Relaxed structures from a DFT study of one Cu atom on free-standing monolayer 1H-MoS2 with two neighbouring S vacancies in the upper face

They can include metastable forms and reference structures, such as a clean host or a free molecule. Learned potentials proposed many of the starting structures, and made any amorphous part.

A slab (CuMo27S52, net moment 1 μB), relaxed in r2SCAN+rVV10:
80
Lattice="14.2758 8.2421 0 -14.2758 8.2421 0 0 0 17" pbc="T T F"
S -0.805 1.399 6.787
S 0.777 15.13 6.839
S 2.397 1.433 6.86
S -2.398 4.13 6.916
S 0.807 4.132 6.911
S -10.283 6.89 6.896
S 11.894 6.891 6.861
S 10.306 9.65 6.923
S -0.793 12.369 6.933
S 2.369 12.371 6.927
S -5.556 4.139 6.98
S 3.974 4.138 6.996
S 7.138 4.144 7.012
S -7.13 6.895 6.987
S -3.969 6.892 6.991
S -0.795 6.894 6.973
S 2.383 6.883 6.993
S 5.552 6.884 7.013
S 8.722 6.889 6.989
S -5.552 9.643 7.011
S -2.382 9.639 6.998
S 0.789 9.633 6.99
S 3.963 9.627 6.998
S 7.138 9.63 6.994
S -8.725 9.65 6.993
S -3.963 12.388 6.995
S 5.558 12.373 6.974
Mo 13.461 7.847 8.324
Mo 0.749 2.234 8.373
Mo -2.329 2.263 8.412
Mo -11.922 7.831 8.359
Mo 0.769 13.333 8.437
Mo 3.926 2.292 8.527
Mo -3.958 5.039 8.523
Mo -0.797 5.014 8.48
Mo 2.366 5.03 8.527
Mo -7.141 5.059 8.536
Mo -8.743 7.805 8.52
Mo -2.376 7.798 8.545
Mo 0.79 7.794 8.542
Mo 10.362 7.821 8.494
Mo -0.789 10.568 8.541
Mo 2.37 10.565 8.535
Mo 5.552 10.553 8.546
Mo 8.744 10.55 8.53
Mo -2.335 13.343 8.502
Mo 3.938 13.315 8.486
Mo 5.547 5.05 8.568
Mo 8.738 5.069 8.555
Mo -5.552 7.802 8.556
Mo 3.959 7.8 8.561
Mo 7.15 7.808 8.558
Mo -7.145 10.553 8.565
Mo -3.957 10.562 8.559
S 2.196 1.289 10.027
S -2.331 4.043 10.024
S 0.737 4.005 10.006
S -10.422 6.911 10.009
S 12.059 7.002 10.031
S 10.421 9.633 10.039
S 2.335 12.461 10.04
S -5.542 4.136 10.088
S 3.93 4.111 10.1
S 7.147 4.146 10.119
S -0.792 6.835 10.073
S -7.163 6.888 10.094
S -3.954 6.864 10.098
S 2.36 6.857 10.101
S 5.554 6.891 10.117
S 8.782 6.916 10.087
S -8.766 9.622 10.094
S -5.548 9.638 10.116
S -2.366 9.64 10.105
S 0.792 9.639 10.094
S 7.158 9.647 10.102
S 3.955 9.651 10.103
S -3.917 12.426 10.089
S 5.519 12.406 10.073
S -0.759 12.467 10.062
Cu 0.727 15.267 10.213

A slab (CuMo27S52, net moment 1 μB), relaxed in r2SCAN+rVV10:
80
Lattice="14.2758 8.2421 0 -14.2758 8.2421 0 0 0 17" pbc="T T F"
Cu 0.801 2.312 6.278
S -0.869 1.337 7.378
S -11.819 9.575 7.408
S 0.764 15.09 7.406
S -2.418 4.142 7.494
S 0.794 4.189 7.459
S -10.286 6.852 7.491
S 10.27 9.623 7.512
S 2.357 12.342 7.525
S -0.779 12.358 7.543
S -2.355 15.122 7.489
S -5.569 4.124 7.576
S 3.986 4.116 7.577
S -7.135 6.877 7.587
S -3.978 6.891 7.589
S -0.809 6.898 7.568
S 2.39 6.879 7.586
S 5.559 6.866 7.613
S 8.733 6.87 7.594
S -8.705 9.625 7.587
S -5.548 9.632 7.617
S -2.382 9.634 7.603
S 0.787 9.615 7.592
S 3.963 9.608 7.599
S 7.13 9.606 7.595
S 5.559 12.345 7.571
S -7.125 12.368 7.615
S -3.953 12.376 7.602
Mo 0.778 2.178 8.935
Mo -11.962 7.752 8.941
Mo 13.534 7.818 8.944
Mo -2.376 2.27 8.981
Mo 0.798 13.348 9.029
Mo -7.149 5.04 9.135
Mo -3.969 5.032 9.112
Mo -0.82 5.01 9.06
Mo 2.378 5.009 9.099
Mo -8.752 7.784 9.115
Mo -2.382 7.791 9.146
Mo 0.788 7.774 9.138
Mo 10.369 7.814 9.095
Mo -10.345 10.507 9.101
Mo 2.368 10.542 9.136
Mo 5.549 10.531 9.149
Mo 8.733 10.531 9.127
Mo -0.782 10.552 9.145
Mo -2.323 13.324 9.107
Mo 3.936 13.285 9.078
Mo 5.549 5.027 9.159
Mo 8.746 5.052 9.162
Mo -5.559 7.789 9.159
Mo 3.962 7.78 9.16
Mo 7.153 7.786 9.16
Mo -7.143 10.535 9.167
Mo -3.954 10.552 9.167
S -2.345 4.034 10.61
S 0.735 3.96 10.551
S -10.449 6.879 10.597
S 12.095 6.991 10.612
S -12.107 9.469 10.583
S 10.417 9.625 10.639
S 2.336 12.45 10.639
S -5.546 4.121 10.682
S 3.921 4.077 10.681
S 7.145 4.129 10.72
S -3.961 6.85 10.697
S -0.797 6.815 10.667
S 2.361 6.824 10.69
S -7.176 6.87 10.694
S 5.555 6.864 10.716
S 8.792 6.901 10.691
S -8.779 9.602 10.687
S -5.55 9.623 10.722
S -2.362 9.629 10.712
S 0.793 9.616 10.698
S 3.952 9.629 10.707
S 7.155 9.625 10.705
S -3.907 12.414 10.698
S 5.514 12.387 10.674
S -0.729 12.465 10.653

A slab (CuMo27S52, net moment 1 μB), relaxed in r2SCAN+rVV10:
80
Lattice="14.2758 8.2421 0 -14.2758 8.2421 0 0 0 17" pbc="T T F"
Cu 0.816 0.479 6.279
S -0.877 1.389 7.348
S -11.804 9.654 7.377
S 0.754 15.046 7.366
S -2.422 4.143 7.499
S 0.799 4.14 7.467
S -10.279 6.86 7.465
S 11.91 6.884 7.468
S 10.263 9.627 7.512
S -0.789 12.335 7.534
S 2.362 12.322 7.514
S -5.569 4.124 7.576
S 3.993 4.132 7.58
S -7.131 6.877 7.582
S -3.977 6.884 7.591
S -0.803 6.881 7.567
S 2.385 6.864 7.585
S 5.558 6.864 7.614
S 8.727 6.869 7.592
S -8.692 9.631 7.582
S -5.543 9.629 7.615
S -2.383 9.619 7.601
S 0.786 9.602 7.587
S 3.963 9.596 7.595
S 7.127 9.605 7.593
S 5.557 12.344 7.563
S -7.124 12.37 7.616
S -3.954 12.371 7.597
Mo 0.777 2.201 8.881
Mo -11.951 7.773 8.898
Mo 13.51 7.822 8.916
Mo -2.381 2.265 8.982
Mo 0.791 13.32 9.012
Mo -7.152 5.04 9.131
Mo -3.971 5.03 9.117
Mo -0.806 4.995 9.06
Mo 2.366 5.001 9.102
Mo -8.753 7.786 9.103
Mo -2.38 7.78 9.146
Mo 0.789 7.766 9.137
Mo 10.366 7.813 9.087
Mo -10.328 10.515 9.097
Mo -0.785 10.541 9.14
Mo 2.368 10.533 9.128
Mo 5.544 10.53 9.144
Mo 8.727 10.532 9.127
Mo -2.322 13.325 9.095
Mo 3.929 13.288 9.061
Mo 5.553 5.031 9.165
Mo 8.749 5.051 9.161
Mo -5.558 7.787 9.158
Mo 3.959 7.773 9.16
Mo 7.151 7.787 9.161
Mo -7.136 10.535 9.166
Mo -3.95 10.547 9.165
S -12.101 9.481 10.543
S 0.735 3.937 10.55
S -2.343 4.026 10.61
S -10.471 6.893 10.567
S 12.102 6.998 10.598
S 10.412 9.623 10.635
S 2.331 12.446 10.624
S -0.73 12.46 10.644
S -5.554 4.121 10.683
S 3.924 4.077 10.682
S 7.151 4.128 10.721
S -3.962 6.847 10.7
S -0.793 6.802 10.666
S 2.357 6.817 10.691
S -7.182 6.871 10.688
S 5.555 6.866 10.72
S 8.794 6.901 10.688
S -8.775 9.6 10.683
S -5.546 9.621 10.721
S -2.361 9.621 10.71
S 0.793 9.61 10.694
S 3.949 9.625 10.703
S 7.149 9.627 10.704
S -3.9 12.414 10.692
S 5.502 12.392 10.664

A slab (CuMo27S52, net moment 1 μB), relaxed in r2SCAN+rVV10:
80
Lattice="14.2758 8.2421 0 -14.2758 8.2421 0 0 0 17" pbc="T T F"
Cu 11.796 8.706 6.252
S -0.803 1.393 7.39
S 0.78 15.094 7.436
S 0.817 4.133 7.516
S -2.402 4.165 7.504
S -10.29 6.873 7.52
S -11.843 9.612 7.463
S 10.228 9.646 7.491
S -2.317 15.104 7.49
S -5.579 4.147 7.589
S 3.98 4.109 7.618
S -7.139 6.886 7.613
S -3.975 6.89 7.612
S -0.793 6.886 7.593
S 2.386 6.866 7.615
S 5.548 6.857 7.637
S 8.721 6.858 7.599
S -8.718 9.628 7.622
S -5.553 9.626 7.643
S -2.378 9.622 7.627
S 0.79 9.61 7.619
S 3.95 9.605 7.622
S 7.1 9.608 7.606
S -0.765 12.344 7.57
S 2.356 12.346 7.552
S -7.134 12.36 7.642
S -3.955 12.358 7.619
S 5.548 12.355 7.591
Mo 0.79 2.186 8.94
Mo -2.386 2.287 8.973
Mo -11.957 7.755 8.984
Mo 13.567 7.851 8.967
Mo -3.966 5.029 9.13
Mo -0.798 5.001 9.088
Mo 2.371 5.009 9.14
Mo -8.751 7.787 9.149
Mo 10.357 7.811 9.085
Mo -10.349 10.498 9.145
Mo 8.704 10.546 9.128
Mo -2.321 13.303 9.121
Mo 0.808 13.348 9.061
Mo 3.933 13.294 9.104
Mo -7.154 5.047 9.154
Mo 5.549 5.025 9.193
Mo -5.557 7.786 9.185
Mo -2.376 7.781 9.17
Mo 0.792 7.773 9.168
Mo 3.958 7.778 9.186
Mo 7.149 7.786 9.171
Mo -7.144 10.532 9.198
Mo -3.954 10.542 9.189
Mo -0.78 10.544 9.17
Mo 2.364 10.544 9.164
Mo 5.536 10.534 9.166
Mo -5.528 13.289 9.177
S -2.339 4.02 10.623
S 0.743 3.955 10.591
S -10.446 6.881 10.633
S 12.095 6.996 10.595
S -12.115 9.473 10.62
S 10.398 9.63 10.619
S -5.551 4.119 10.696
S 3.924 4.08 10.719
S 7.152 4.13 10.746
S -3.957 6.841 10.72
S -0.79 6.808 10.694
S 2.362 6.828 10.724
S -7.173 6.869 10.722
S 5.56 6.869 10.739
S 8.8 6.906 10.693
S -8.775 9.6 10.726
S -5.547 9.618 10.748
S -2.362 9.62 10.735
S 0.793 9.615 10.727
S 3.949 9.63 10.731
S 7.149 9.63 10.715
S -3.904 12.409 10.716
S 5.511 12.389 10.694
S -0.732 12.458 10.674
S 2.339 12.454 10.669

A slab (CuMo27S52, net moment 1 μB), relaxed in r2SCAN+rVV10:
80
Lattice="14.2758 8.2421 0 -14.2758 8.2421 0 0 0 17" pbc="T T F"
Cu 13.455 7.791 6.257
S -0.822 1.437 7.402
S 0.814 15.089 7.401
S 2.412 1.416 7.45
S -2.426 4.135 7.539
S 0.8 4.155 7.512
S -10.299 6.894 7.512
S 11.844 6.862 7.471
S 10.273 9.649 7.542
S -0.804 12.35 7.542
S 2.348 12.351 7.539
S -5.58 4.138 7.606
S 3.965 4.137 7.612
S 7.121 4.136 7.637
S -7.149 6.888 7.613
S -3.992 6.886 7.619
S -0.816 6.888 7.594
S 2.37 6.885 7.613
S 5.533 6.879 7.638
S 8.692 6.882 7.611
S -8.731 9.643 7.612
S -5.573 9.63 7.638
S -2.405 9.625 7.618
S 0.773 9.618 7.606
S 3.947 9.62 7.619
S 7.112 9.626 7.618
S -3.99 12.365 7.611
S 5.537 12.369 7.594
Mo 0.772 2.239 8.95
Mo -2.364 2.259 9.028
Mo -11.972 7.827 8.95
Mo 13.488 7.81 8.957
Mo 0.753 13.342 9.027
Mo 3.913 2.283 9.134
Mo -0.813 5.007 9.096
Mo 2.353 5.029 9.14
Mo -8.765 7.801 9.14
Mo 10.335 7.825 9.104
Mo -2.352 13.315 9.104
Mo 3.909 13.312 9.096
Mo -3.98 5.034 9.151
Mo 5.531 5.045 9.19
Mo -7.167 5.054 9.162
Mo 8.723 5.06 9.177
Mo -5.574 7.793 9.185
Mo -2.395 7.789 9.169
Mo 0.773 7.787 9.162
Mo 3.941 7.796 9.185
Mo 7.128 7.802 9.182
Mo -7.162 10.546 9.19
Mo 8.719 10.545 9.152
Mo -3.976 10.55 9.182
Mo -0.805 10.556 9.151
Mo 2.349 10.556 9.151
Mo 5.527 10.551 9.169
S 2.162 1.272 10.613
S -2.347 4.033 10.645
S 0.729 3.989 10.609
S -10.477 6.915 10.608
S 12.061 6.987 10.614
S 2.298 12.471 10.645
S -5.566 4.129 10.713
S 3.91 4.098 10.715
S 7.13 4.141 10.743
S -0.808 6.823 10.693
S -7.193 6.882 10.722
S -3.973 6.857 10.727
S 2.343 6.85 10.722
S 5.535 6.884 10.743
S 8.768 6.911 10.707
S -8.792 9.615 10.715
S -5.567 9.63 10.743
S -2.379 9.635 10.726
S 0.772 9.635 10.713
S 7.134 9.643 10.726
S 10.399 9.625 10.66
S 3.931 9.651 10.727
S -3.927 12.416 10.707
S 5.484 12.409 10.693
S -0.762 12.471 10.66
